Relaxed structures from a DFT study of these cases:
- tetrakis(ethylmethylamido)hafnium adsorbed on Cu2O(100) with 5.6 bridging OH per nm² (a model of copper's native oxide)
- the reaction O-H* + Hf(NEtMe)4 → O-Hf(NEtMe)3* + HNEtMe (Hf(NEtMe)4 = tetrakis(ethylmethylamido)hafnium) on Cu2O(100) with 5.6 bridging OH per nm² (a model of copper's native oxide)
- the reaction Hf(NEtMe)4 → Hf(NEtMe)3* + NEtMe* (with further changes of bonds; Hf(NEtMe)4 = tetrakis(ethylmethylamido)hafnium) on Cu2O(100) with 5.6 bridging OH per nm² (a model of copper's native oxide)

They can include metastable forms and reference structures, such as a clean host or a free molecule. Learned potentials proposed many of the starting structures, and made any amorphous part.

A slab (C12Cu64H48HfN4O40), relaxed in r2SCAN+rVV10 with the first 56 atoms held:
169
Lattice="11.9648 0 0 0 11.9648 0 0 0 32.5" pbc="T T F"
H 2.984 0.804 6.008
H 8.967 0.816 6.012
H 5.975 3.802 6.002
H 11.955 3.81 6.005
H 2.991 6.791 6.003
H 8.97 6.787 6
H -0.001 9.783 6.015
H 5.982 9.79 6.003
O 5.976 2.989 6.521
O 11.957 2.994 6.521
O 2.989 5.976 6.522
O 8.971 5.975 6.521
O 5.98 8.975 6.521
O 11.962 8.967 6.53
O 2.984 11.954 6.526
O 8.966 11.963 6.525
Cu 1.565 0.014 7.71
Cu 4.402 0.014 7.711
Cu 7.549 0.019 7.712
Cu 10.384 0.017 7.71
Cu 1.411 3.013 7.706
Cu 4.558 3.011 7.706
Cu 7.394 3.013 7.707
Cu 10.54 3.014 7.707
Cu 1.57 6.001 7.706
Cu 4.406 5.999 7.708
Cu 7.552 5.999 7.706
Cu 10.388 6.001 7.708
Cu 1.416 8.988 7.714
Cu 4.563 8.997 7.706
Cu 7.397 8.995 7.708
Cu 10.542 8.988 7.713
O 5.975 0.001 8.656
O 2.984 2.988 8.651
O 8.967 2.99 8.653
O 5.98 5.982 8.652
O 11.962 5.983 8.652
O 2.992 8.972 8.655
O 8.968 8.971 8.656
O 11.957 11.963 8.655
Cu 2.983 1.487 9.714
Cu 5.978 1.505 9.71
Cu 8.969 1.488 9.714
Cu 11.958 1.503 9.708
Cu 2.985 4.491 9.708
Cu 5.98 4.481 9.716
Cu 8.97 4.493 9.71
Cu 11.96 4.482 9.714
Cu 2.989 7.469 9.715
Cu 5.978 7.486 9.708
Cu 8.969 7.469 9.718
Cu 11.961 7.485 9.71
Cu 2.986 10.476 9.71
Cu 5.977 10.464 9.718
Cu 8.969 10.476 9.71
Cu 11.958 10.46 9.715
O 0.028 2.989 10.79
O 5.957 2.992 10.789
O 2.978 5.976 10.785
O 9.014 5.977 10.788
O 5.957 8.972 10.79
O 11.903 8.97 10.792
O 3.017 11.962 10.795
O 8.974 11.961 10.791
Cu 7.463 2.983 11.841
Cu 4.484 5.988 11.836
Cu 7.517 5.999 11.846
Cu 4.442 8.977 11.84
Cu 4.508 0.002 11.88
Cu 1.511 2.967 11.881
Cu 4.482 2.98 11.888
Cu 10.494 2.967 11.853
Cu 1.508 5.965 11.883
Cu 10.503 5.957 11.865
Cu 1.434 8.967 11.856
Cu 7.431 8.968 11.89
Cu 10.416 8.964 11.879
Cu 1.526 11.951 11.871
Cu 7.494 11.961 11.88
Cu 10.474 11.957 11.856
O 8.974 2.952 12.886
O 6.001 6.03 12.871
O 2.937 8.966 12.904
O 0.014 11.954 12.916
O 6.008 0.028 12.955
O 2.996 2.956 12.971
O 0.021 5.944 12.956
O 8.925 8.951 12.961
Cu 6.018 1.644 13.84
Cu 5.996 4.478 13.836
Cu 9.081 4.508 13.846
Cu 5.812 7.593 13.818
Cu 3.058 1.384 13.922
Cu 9.016 1.401 13.865
Cu 0.047 1.547 13.884
Cu 0.05 4.363 13.891
Cu 3.017 4.546 13.892
Cu 2.981 7.392 13.86
Cu 9.076 7.363 13.871
Cu 11.928 7.538 13.869
Cu 5.895 10.41 13.884
Cu 11.927 10.385 13.868
Cu 2.999 10.534 13.862
Cu 9.004 10.529 13.895
O 5.989 3.077 15.027
O 9.15 5.918 15.031
O 5.632 8.985 15.005
O 11.833 8.963 15.046
O 0.045 2.95 15.088
O 2.987 5.979 15.063
O 3.039 11.92 15.095
O 9.045 11.963 15.068
H 9.89 0 15.537
H 6.805 3.091 15.542
H 10.002 5.914 15.487
H 0.877 2.946 15.578
H 3.816 6.005 15.557
H 0.655 8.951 15.606
H 3.873 11.846 15.581
H 6.27 8.827 15.755
H 6.996 6.438 16.125
H 6.729 11.693 16.17
H 5.48 0.961 16.277
H 8.784 8.08 16.478
H 2.298 8.309 16.489
H 2.978 9.917 16.696
C 6.14 0.316 16.882
H 7.752 1.753 16.996
H 5.454 6.663 16.985
H 8.349 10.482 17.005
C 6.537 6.785 17.062
N 6.867 8.18 17.34
C 2.594 9.056 17.254
C 8.312 8.361 17.434
H 0.671 10.054 17.425
C 7.085 1.215 17.676
N 5.346 11.378 17.693
H 3.528 0.52 17.766
C 8.687 9.79 17.78
H 6.901 6.116 17.859
H 9.772 9.89 17.855
H 2.917 6.53 18.048
N 3.673 8.501 18.051
C 1.364 9.488 18.055
H 8.724 7.672 18.191
H 7.712 0.616 18.34
H 6.545 1.948 18.278
Hf 5.473 9.429 18.253
C 4.278 0.07 18.433
H 0.821 8.635 18.464
C 3.312 7.283 18.747
H 8.258 10.091 18.743
H 1.66 10.133 18.886
H 4.644 0.852 19.111
H 3.743 11.305 19.06
H 4.189 6.848 19.236
H 2.556 7.44 19.527
H 6.454 7.35 20.061
N 5.975 9.388 20.223
H 5.947 11.434 20.579
C 6.354 8.126 20.828
C 6 10.503 21.152
H 7.328 8.204 21.334
H 5.626 7.76 21.565
H 3.901 10.487 21.679
H 6.969 10.521 21.678
C 4.871 10.485 22.18
H 4.92 9.6 22.815
H 4.926 11.362 22.829

A slab (C12Cu64H48HfN4O40), relaxed in r2SCAN+rVV10 with the first 56 atoms held:
169
Lattice="11.9648 0 0 0 11.9648 0 0 0 32.5" pbc="T T F"
H 2.984 0.804 6.008
H 8.967 0.816 6.012
H 5.975 3.802 6.002
H 11.955 3.81 6.005
H 2.991 6.791 6.003
H 8.97 6.787 6
H -0.001 9.783 6.015
H 5.982 9.79 6.003
O 5.976 2.989 6.521
O 11.957 2.994 6.521
O 2.989 5.976 6.522
O 8.971 5.975 6.521
O 5.98 8.975 6.521
O 11.962 8.967 6.53
O 2.984 11.954 6.526
O 8.966 11.963 6.525
Cu 1.565 0.014 7.71
Cu 4.402 0.014 7.711
Cu 7.549 0.019 7.712
Cu 10.384 0.017 7.71
Cu 1.411 3.013 7.706
Cu 4.558 3.011 7.706
Cu 7.394 3.013 7.707
Cu 10.54 3.014 7.707
Cu 1.57 6.001 7.706
Cu 4.406 5.999 7.708
Cu 7.552 5.999 7.706
Cu 10.388 6.001 7.708
Cu 1.416 8.988 7.714
Cu 4.563 8.997 7.706
Cu 7.397 8.995 7.708
Cu 10.542 8.988 7.713
O 5.975 0.001 8.656
O 2.984 2.988 8.651
O 8.967 2.99 8.653
O 5.98 5.982 8.652
O 11.962 5.983 8.652
O 2.992 8.972 8.655
O 8.968 8.971 8.656
O 11.957 11.963 8.655
Cu 2.983 1.487 9.714
Cu 5.978 1.505 9.71
Cu 8.969 1.488 9.714
Cu 11.958 1.503 9.708
Cu 2.985 4.491 9.708
Cu 5.98 4.481 9.716
Cu 8.97 4.493 9.71
Cu 11.96 4.482 9.714
Cu 2.989 7.469 9.715
Cu 5.978 7.486 9.708
Cu 8.969 7.469 9.718
Cu 11.961 7.485 9.71
Cu 2.986 10.476 9.71
Cu 5.977 10.464 9.718
Cu 8.969 10.476 9.71
Cu 11.958 10.46 9.715
O 0.047 2.993 10.786
O 5.964 2.991 10.794
O 2.972 5.974 10.781
O 8.987 5.978 10.796
O 0.067 8.97 10.791
O 5.991 8.97 10.792
O 2.966 11.961 10.793
O 8.879 11.963 10.785
Cu 10.389 0.001 11.823
Cu 7.484 3.009 11.831
Cu 10.506 3.01 11.838
Cu 4.462 5.982 11.847
Cu 7.506 8.954 11.84
Cu 1.452 11.956 11.845
Cu 1.525 2.921 11.886
Cu 4.498 2.9 11.902
Cu 1.499 5.998 11.874
Cu 7.481 5.981 11.855
Cu 10.488 6.01 11.865
Cu 1.561 9.01 11.877
Cu 4.525 9.011 11.901
Cu 10.537 8.969 11.857
Cu 4.426 11.938 11.909
Cu 7.392 11.95 11.871
O 11.887 0.019 12.871
O 8.996 3.032 12.884
O 0.015 6.04 12.95
O 5.962 5.984 12.9
O 9.022 8.944 12.892
O 3.01 2.809 12.977
O 3.043 9.048 12.978
O 5.916 11.938 12.981
Cu 8.964 1.442 13.809
Cu 11.907 1.626 13.786
Cu 2.997 4.433 13.826
Cu 6.099 4.414 13.834
Cu 2.973 7.384 13.783
Cu 0.035 10.393 13.807
Cu 8.97 10.532 13.818
Cu 6.134 1.573 13.852
Cu 0.003 4.458 13.875
Cu 9.052 4.593 13.853
Cu 9.054 7.387 13.865
Cu 6.141 7.533 13.865
Cu 0.146 7.595 13.923
Cu 6.15 10.349 13.875
Cu 2.773 10.612 13.941
Cu 2.748 1.28 13.984
O 2.97 5.91 14.929
O 8.839 0.008 14.97
O 6.272 3.006 15.024
O 11.831 3.022 15.021
O 9.059 5.986 15.074
O 6.297 8.93 15.061
O 0.129 9.035 15.064
O 2.573 11.915 15.223
H 7.179 3.03 15.363
H 7.187 8.92 15.438
H 3.778 5.933 15.458
H 9.573 0.005 15.594
H 0.626 2.969 15.615
H 9.896 5.984 15.555
H 0.942 9.166 15.593
H 0.04 0.01 15.715
H 3.566 8.331 15.762
H 4.446 1.088 15.95
H 4.289 9.849 16.226
H 6.392 11.655 16.294
H 2.79 2.693 16.455
H 11.029 1.176 16.616
H 4.436 3.348 16.585
C 3.671 9.027 16.615
C 11.581 0.229 16.702
N 4.258 1.26 16.942
H 10.865 11.386 16.938
C 3.727 2.635 17.015
H 1.538 7.578 17.146
N 2.397 9.494 17.121
H 6.193 1.985 17.327
Hf 2.521 11.548 17.262
H 4.275 8.513 17.381
C 6.226 11.796 17.368
H 11.635 9.18 17.546
C 5.552 1.156 17.649
N 0.662 0.28 17.704
H 5.634 10.961 17.748
C 1.681 8.439 17.822
H 7.204 11.759 17.849
H 3.533 2.9 18.054
H 11.112 2.476 18.408
C 0.338 8.893 18.361
H 5.36 1.275 18.714
H 2.305 8.063 18.652
H 11.83 8.085 18.922
C 0.108 0.615 19.011
H 0.456 9.751 19.026
H 0.754 2.678 19.109
H 11.141 0.047 19.162
C 11.791 2.105 19.179
H 3.938 9.571 19.203
N 3.247 11.534 19.233
H 2.938 1.628 19.541
H 0.801 0.282 19.784
C 3.816 10.386 19.919
C 3.281 0.742 20.08
H 11.337 2.31 20.151
H 4.832 10.633 20.28
H 4.292 0.955 20.469
H 1.984 9.613 20.776
H 2.628 0.653 20.96
C 2.994 9.871 21.1
H 3.457 8.976 21.523
H 2.918 10.609 21.899

A slab (C12Cu64H48HfN4O40), relaxed in r2SCAN+rVV10 with the first 56 atoms held:
169
Lattice="11.9648 0 0 0 11.9648 0 0 0 32.5" pbc="T T F"
H 2.984 0.804 6.008
H 8.967 0.816 6.012
H 5.975 3.802 6.002
H 11.955 3.81 6.005
H 2.991 6.791 6.003
H 8.97 6.787 6
H -0.001 9.783 6.015
H 5.982 9.79 6.003
O 5.976 2.989 6.521
O 11.957 2.994 6.521
O 2.989 5.976 6.522
O 8.971 5.975 6.521
O 5.98 8.975 6.521
O 11.962 8.967 6.53
O 2.984 11.954 6.526
O 8.966 11.963 6.525
Cu 1.565 0.014 7.71
Cu 4.402 0.014 7.711
Cu 7.549 0.019 7.712
Cu 10.384 0.017 7.71
Cu 1.411 3.013 7.706
Cu 4.558 3.011 7.706
Cu 7.394 3.013 7.707
Cu 10.54 3.014 7.707
Cu 1.57 6.001 7.706
Cu 4.406 5.999 7.708
Cu 7.552 5.999 7.706
Cu 10.388 6.001 7.708
Cu 1.416 8.988 7.714
Cu 4.563 8.997 7.706
Cu 7.397 8.995 7.708
Cu 10.542 8.988 7.713
O 5.975 0.001 8.656
O 2.984 2.988 8.651
O 8.967 2.99 8.653
O 5.98 5.982 8.652
O 11.962 5.983 8.652
O 2.992 8.972 8.655
O 8.968 8.971 8.656
O 11.957 11.963 8.655
Cu 2.983 1.487 9.714
Cu 5.978 1.505 9.71
Cu 8.969 1.488 9.714
Cu 11.958 1.503 9.708
Cu 2.985 4.491 9.708
Cu 5.98 4.481 9.716
Cu 8.97 4.493 9.71
Cu 11.96 4.482 9.714
Cu 2.989 7.469 9.715
Cu 5.978 7.486 9.708
Cu 8.969 7.469 9.718
Cu 11.961 7.485 9.71
Cu 2.986 10.476 9.71
Cu 5.977 10.464 9.718
Cu 8.969 10.476 9.71
Cu 11.958 10.46 9.715
O 2.952 -0.001 10.783
O 0.015 2.986 10.786
O 6.007 2.989 10.792
O 2.976 5.979 10.793
O 8.879 5.978 10.791
O 0.025 8.969 10.793
O 5.967 8.97 10.792
O 9.045 11.963 10.789
Cu 1.517 3.028 11.848
Cu 1.466 5.974 11.846
Cu 10.383 5.955 11.841
Cu 7.532 11.943 11.826
Cu 4.474 11.954 11.805
Cu 7.514 2.973 11.852
Cu 10.503 2.979 11.875
Cu 4.517 3.059 11.866
Cu 4.431 5.991 11.914
Cu 7.395 5.987 11.884
Cu 1.512 8.943 11.883
Cu 4.487 8.94 11.885
Cu 7.471 8.968 11.853
Cu 10.492 8.952 11.857
Cu 1.499 11.934 11.904
Cu 10.517 11.929 11.898
O 5.996 11.927 12.829
O 9.008 2.973 12.937
O 3.012 3.144 12.916
O 11.899 5.922 12.867
O 8.983 8.965 12.904
O 5.919 5.992 12.992
O 3.002 8.924 12.967
O 0.029 11.893 13.001
Cu 3.084 1.54 13.799
Cu 6.071 1.521 13.786
Cu 0.056 4.351 13.822
Cu 11.955 7.502 13.804
Cu 6.005 10.399 13.842
Cu 3.084 10.571 13.796
Cu 9.033 1.389 13.868
Cu 0.114 1.513 13.915
Cu 6.074 4.389 13.872
Cu 8.892 4.556 13.865
Cu 2.786 4.694 13.902
Cu 2.891 7.364 13.948
Cu 8.88 7.401 13.859
Cu 5.986 7.588 13.903
Cu 9.008 10.527 13.865
Cu 0.094 10.324 13.953
O 3.157 0.086 14.926
O 6.156 2.916 14.987
O 8.712 5.982 15.031
O 11.957 8.859 15.044
O 0.103 2.96 15.052
O 5.994 9.027 15.077
O 9.01 11.938 15.059
O 2.777 6.019 15.235
H 4.001 0.091 15.397
H 7.022 2.892 15.416
H 0.916 3.013 15.572
H 6.829 9.03 15.563
H 9.836 11.922 15.558
H 9.43 5.989 15.676
H 0.718 8.688 15.697
H 3.642 5.807 15.775
H 11.842 6.458 16.05
H 3.53 8.824 16.126
H 3.489 3.262 16.16
H 11.089 4.867 16.242
H 2.415 10.171 16.245
H 6.184 6.351 16.522
C 11.492 5.732 16.795
C 2.853 9.341 16.822
H 5.663 4.104 16.956
H 5.095 7.629 17.064
C 3.714 3.272 17.234
N 4.309 5.674 17.25
N 1.79 8.415 17.212
H 10.662 6.213 17.34
C 5.425 6.609 17.279
H 4.07 2.275 17.503
C 4.764 4.322 17.547
H 0.415 9.99 17.521
Hf 2.329 6.432 17.587
H 4.524 10.487 17.57
N 0.611 5.338 17.673
H 2.783 3.451 17.782
H 0.191 3.29 17.934
C 0.769 9.077 18.022
C 3.672 9.929 17.969
H 11.868 8.421 18.142
H 5.936 6.621 18.254
C 0.278 4.213 18.534
H 5.063 4.244 18.605
H 4.058 9.142 18.624
H 3.079 10.613 18.578
H 10.073 4.387 18.691
H 1.123 9.358 19.021
H 1.113 4.067 19.225
C 10.953 4.378 19.335
N 2.605 6.423 19.617
H 4.652 6.077 19.738
H 10.964 5.305 19.912
H 0.619 7.068 19.898
H 10.841 3.544 20.03
H 3.53 3.946 20.418
C 3.786 6.097 20.398
C 1.493 6.782 20.483
C 3.699 4.757 21.13
H 1.182 5.951 21.131
H 3.973 6.894 21.136
H 1.752 7.628 21.136
H 4.628 4.553 21.667
H 2.887 4.742 21.858

A slab (C12Cu64H48HfN4O40), relaxed in r2SCAN+rVV10 with the first 56 atoms held:
169
Lattice="11.9648 0 0 0 11.9648 0 0 0 32.5" pbc="T T F"
H 2.984 0.804 6.008
H 8.967 0.816 6.012
H 5.975 3.802 6.002
H 11.955 3.81 6.005
H 2.991 6.791 6.003
H 8.97 6.787 6
H -0.001 9.783 6.015
H 5.982 9.79 6.003
O 5.976 2.989 6.521
O 11.957 2.994 6.521
O 2.989 5.976 6.522
O 8.971 5.975 6.521
O 5.98 8.975 6.521
O 11.962 8.967 6.53
O 2.984 11.954 6.526
O 8.966 11.963 6.525
Cu 1.565 0.014 7.71
Cu 4.402 0.014 7.711
Cu 7.549 0.019 7.712
Cu 10.384 0.017 7.71
Cu 1.411 3.013 7.706
Cu 4.558 3.011 7.706
Cu 7.394 3.013 7.707
Cu 10.54 3.014 7.707
Cu 1.57 6.001 7.706
Cu 4.406 5.999 7.708
Cu 7.552 5.999 7.706
Cu 10.388 6.001 7.708
Cu 1.416 8.988 7.714
Cu 4.563 8.997 7.706
Cu 7.397 8.995 7.708
Cu 10.542 8.988 7.713
O 5.975 0.001 8.656
O 2.984 2.988 8.651
O 8.967 2.99 8.653
O 5.98 5.982 8.652
O 11.962 5.983 8.652
O 2.992 8.972 8.655
O 8.968 8.971 8.656
O 11.957 11.963 8.655
Cu 2.983 1.487 9.714
Cu 5.978 1.505 9.71
Cu 8.969 1.488 9.714
Cu 11.958 1.503 9.708
Cu 2.985 4.491 9.708
Cu 5.98 4.481 9.716
Cu 8.97 4.493 9.71
Cu 11.96 4.482 9.714
Cu 2.989 7.469 9.715
Cu 5.978 7.486 9.708
Cu 8.969 7.469 9.718
Cu 11.961 7.485 9.71
Cu 2.986 10.476 9.71
Cu 5.977 10.464 9.718
Cu 8.969 10.476 9.71
Cu 11.958 10.46 9.715
O 0.021 2.99 10.789
O 5.989 2.99 10.789
O 2.969 5.977 10.79
O 8.939 5.977 10.795
O 0.004 8.971 10.794
O 5.982 8.97 10.791
O 2.959 11.962 10.787
O 9.006 11.961 10.788
Cu 7.504 11.95 11.841
Cu 4.464 11.956 11.835
Cu 1.495 0.011 11.894
Cu 10.488 0.01 11.876
Cu 1.509 2.991 11.872
Cu 4.507 2.993 11.876
Cu 7.492 2.975 11.851
Cu 10.502 2.986 11.869
Cu 1.471 5.981 11.859
Cu 4.447 5.97 11.883
Cu 7.444 5.969 11.87
Cu 10.435 5.973 11.863
Cu 1.494 8.974 11.874
Cu 4.492 8.966 11.867
Cu 7.48 8.959 11.859
Cu 10.479 8.96 11.872
O 3.01 2.991 12.938
O 8.994 2.959 12.916
O 5.948 5.956 12.942
O 11.935 5.982 12.922
O 2.998 8.983 12.935
O 8.977 8.952 12.932
O 5.982 11.945 12.867
O 0.006 0.039 12.965
Cu 6.06 1.523 13.847
Cu 6.054 4.356 13.848
Cu 11.945 7.572 13.848
Cu 6.022 10.394 13.838
Cu 3.043 1.427 13.895
Cu 9.006 1.391 13.872
Cu 0.033 1.608 13.919
Cu 0.016 4.415 13.883
Cu 8.935 4.532 13.859
Cu 2.908 4.557 13.889
Cu 2.936 7.394 13.861
Cu 8.933 7.373 13.873
Cu 5.999 7.547 13.862
Cu 11.953 10.42 13.888
Cu 9.003 10.529 13.874
Cu 3.036 10.574 13.859
O 6.101 2.925 15.036
O 8.85 5.945 15.048
O 2.735 5.986 15.03
O 6.032 8.987 15.029
O 11.882 8.987 15.046
O 3.064 0.009 15.079
O 0.017 3.023 15.108
O 8.987 11.944 15.067
H 3.914 0.003 15.54
H 6.946 2.928 15.505
H 6.87 8.981 15.509
H 0.852 3.043 15.594
H 9.64 5.935 15.605
H 0.71 8.981 15.598
H 9.81 11.942 15.573
H 3.35 5.951 15.798
H 5.757 5.46 15.968
H 3.722 9.151 16.105
H 3.902 3.734 16.268
H 0.16 6.208 16.336
H 2.447 8 16.515
H 10.674 7.125 16.796
C 2.957 8.914 16.863
H 2.213 9.726 16.852
C 5.661 5.564 17.066
H 7.34 6.896 17.124
H 5.773 7.72 17.086
C 11.429 6.419 17.156
C 3.772 4.094 17.3
H 10.94 5.483 17.44
H 2.707 4.038 17.544
H 6.222 4.712 17.484
N 4.262 5.459 17.464
C 6.313 6.864 17.495
H 4.316 3.388 17.947
H 5.167 9.99 17.874
H 3.149 11.475 17.941
H 0.574 8.034 18.034
N 3.543 8.7 18.173
C 0.212 7.045 18.333
H 6.339 6.963 18.586
C 4.372 9.802 18.618
H 0.48 4.307 18.79
N 1.338 6.261 18.804
Hf 3.308 6.769 18.756
C 3.607 11.101 18.859
H 11.468 7.217 19.16
H 4.281 11.875 19.232
C 0.941 5.035 19.471
H 4.876 9.497 19.541
H 2.813 10.951 19.594
H 1.812 4.547 19.922
H 5.553 5 19.854
H 0.221 5.232 20.28
N 4.166 6.408 20.577
C 5.241 5.46 20.794
H 2.901 8.813 20.995
H 6.123 5.942 21.243
H 1.713 7.518 21.206
H 4.935 4.65 21.474
C 2.594 7.99 21.647
C 3.721 6.987 21.831
H 4.571 7.48 22.331
H 3.39 6.19 22.519
H 2.301 8.42 22.606

A slab (C12Cu64H48HfN4O40), relaxed in r2SCAN+rVV10 with the first 56 atoms held:
169
Lattice="11.9648 0 0 0 11.9648 0 0 0 32.5" pbc="T T F"
H 2.984 0.804 6.008
H 8.967 0.816 6.012
H 5.975 3.802 6.002
H 11.955 3.81 6.005
H 2.991 6.791 6.003
H 8.97 6.787 6
H -0.001 9.783 6.015
H 5.982 9.79 6.003
O 5.976 2.989 6.521
O 11.957 2.994 6.521
O 2.989 5.976 6.522
O 8.971 5.975 6.521
O 5.98 8.975 6.521
O 11.962 8.967 6.53
O 2.984 11.954 6.526
O 8.966 11.963 6.525
Cu 1.565 0.014 7.71
Cu 4.402 0.014 7.711
Cu 7.549 0.019 7.712
Cu 10.384 0.017 7.71
Cu 1.411 3.013 7.706
Cu 4.558 3.011 7.706
Cu 7.394 3.013 7.707
Cu 10.54 3.014 7.707
Cu 1.57 6.001 7.706
Cu 4.406 5.999 7.708
Cu 7.552 5.999 7.706
Cu 10.388 6.001 7.708
Cu 1.416 8.988 7.714
Cu 4.563 8.997 7.706
Cu 7.397 8.995 7.708
Cu 10.542 8.988 7.713
O 5.975 0.001 8.656
O 2.984 2.988 8.651
O 8.967 2.99 8.653
O 5.98 5.982 8.652
O 11.962 5.983 8.652
O 2.992 8.972 8.655
O 8.968 8.971 8.656
O 11.957 11.963 8.655
Cu 2.983 1.487 9.714
Cu 5.978 1.505 9.71
Cu 8.969 1.488 9.714
Cu 11.958 1.503 9.708
Cu 2.985 4.491 9.708
Cu 5.98 4.481 9.716
Cu 8.97 4.493 9.71
Cu 11.96 4.482 9.714
Cu 2.989 7.469 9.715
Cu 5.978 7.486 9.708
Cu 8.969 7.469 9.718
Cu 11.961 7.485 9.71
Cu 2.986 10.476 9.71
Cu 5.977 10.464 9.718
Cu 8.969 10.476 9.71
Cu 11.958 10.46 9.715
O 8.96 0 10.79
O 5.998 2.99 10.795
O 11.95 2.988 10.788
O 3.015 5.977 10.788
O 9.002 5.977 10.794
O 5.902 8.971 10.788
O 11.945 8.968 10.791
O 3.023 11.962 10.786
Cu 10.467 0.001 11.844
Cu 1.486 2.989 11.85
Cu 7.402 8.983 11.841
Cu 10.41 8.977 11.808
Cu 4.502 0.007 11.877
Cu 7.483 0.006 11.884
Cu 4.503 2.995 11.866
Cu 7.487 2.997 11.877
Cu 10.471 2.985 11.882
Cu 1.541 5.959 11.882
Cu 4.51 5.979 11.861
Cu 7.513 5.988 11.87
Cu 10.504 5.95 11.863
Cu 1.452 8.957 11.893
Cu 4.424 8.968 11.886
Cu 1.535 11.948 11.855
O 2.989 3.001 12.909
O 0.042 5.909 12.935
O 6.011 5.989 12.929
O 8.91 9.006 12.876
O 0.022 11.947 12.885
O 5.99 0.02 12.957
O 8.979 2.997 12.958
O 2.937 8.961 12.973
Cu 8.979 7.425 13.818
Cu 11.794 7.493 13.835
Cu 11.77 10.379 13.809
Cu 8.954 10.571 13.849
Cu 3.049 1.439 13.868
Cu 8.991 1.42 13.899
Cu 0.015 1.521 13.871
Cu 6.037 1.597 13.897
Cu 0.01 4.326 13.869
Cu 6.052 4.422 13.884
Cu 3.103 4.554 13.881
Cu 9.036 4.575 13.898
Cu 3.098 7.369 13.88
Cu 5.982 7.565 13.878
Cu 5.961 10.402 13.89
Cu 3.052 10.565 13.868
O 11.458 8.943 14.893
O 9.018 6.029 15.032
O 3.068 0.027 15.057
O 11.957 2.913 15.077
O 6.057 3.015 15.086
O 3.191 5.956 15.083
O 5.909 8.979 15.073
O 8.971 11.963 15.083
H 3.906 0.03 15.538
H 4.068 5.955 15.491
H 0.82 2.909 15.575
H 6.895 3.013 15.566
H 9.824 6.083 15.572
H 6.712 8.987 15.61
H 9.816 11.941 15.551
H 11.944 8.985 15.777
H 0.713 5.273 16.051
H 2.32 9.7 16.158
H 9.48 8.663 16.306
H 2.114 7.975 16.361
H 0.58 11.148 16.592
H 10.214 4.188 16.655
C 2.04 8.93 16.895
H 7.913 8.283 17.038
H 8.546 9.956 17.038
C 0.592 5.523 17.115
C 8.822 8.899 17.155
H 1.279 6.37 17.287
N 0.649 9.147 17.301
H 8.442 5.771 17.495
N 11.193 5.869 17.479
C 0.376 10.571 17.508
C 10.324 4.713 17.617
H 0.975 4.686 17.717
H 4.058 8.803 17.651
H 11.292 10.722 17.78
C 3.045 8.942 18.04
C 8.961 5.087 18.169
Hf 11.304 7.764 18.21
H 10.811 3.986 18.289
H 8.343 4.195 18.29
H 0.992 11.008 18.306
N 9.479 8.61 18.419
H 3.021 9.889 18.583
H 2.831 8.139 18.751
H 7.917 10.848 19.011
H 9.055 5.571 19.146
H 7.682 8.373 19.469
C 8.656 8.878 19.582
C 8.425 10.364 19.847
H 9.378 10.873 20.006
H 0.017 5.409 20.139
N 11.937 7.481 20.103
H 0.292 9.556 20.218
H 9.143 8.428 20.453
H 7.807 10.505 20.736
C 0.123 6.241 20.843
C 0.367 8.662 20.849
H 1.41 8.595 21.191
H 1.143 6.178 21.255
H 10.059 6.095 21.581
H 11.699 8.84 21.728
C 11.077 6.066 21.973
H 11.225 5.106 22.473
H 11.174 6.848 22.727
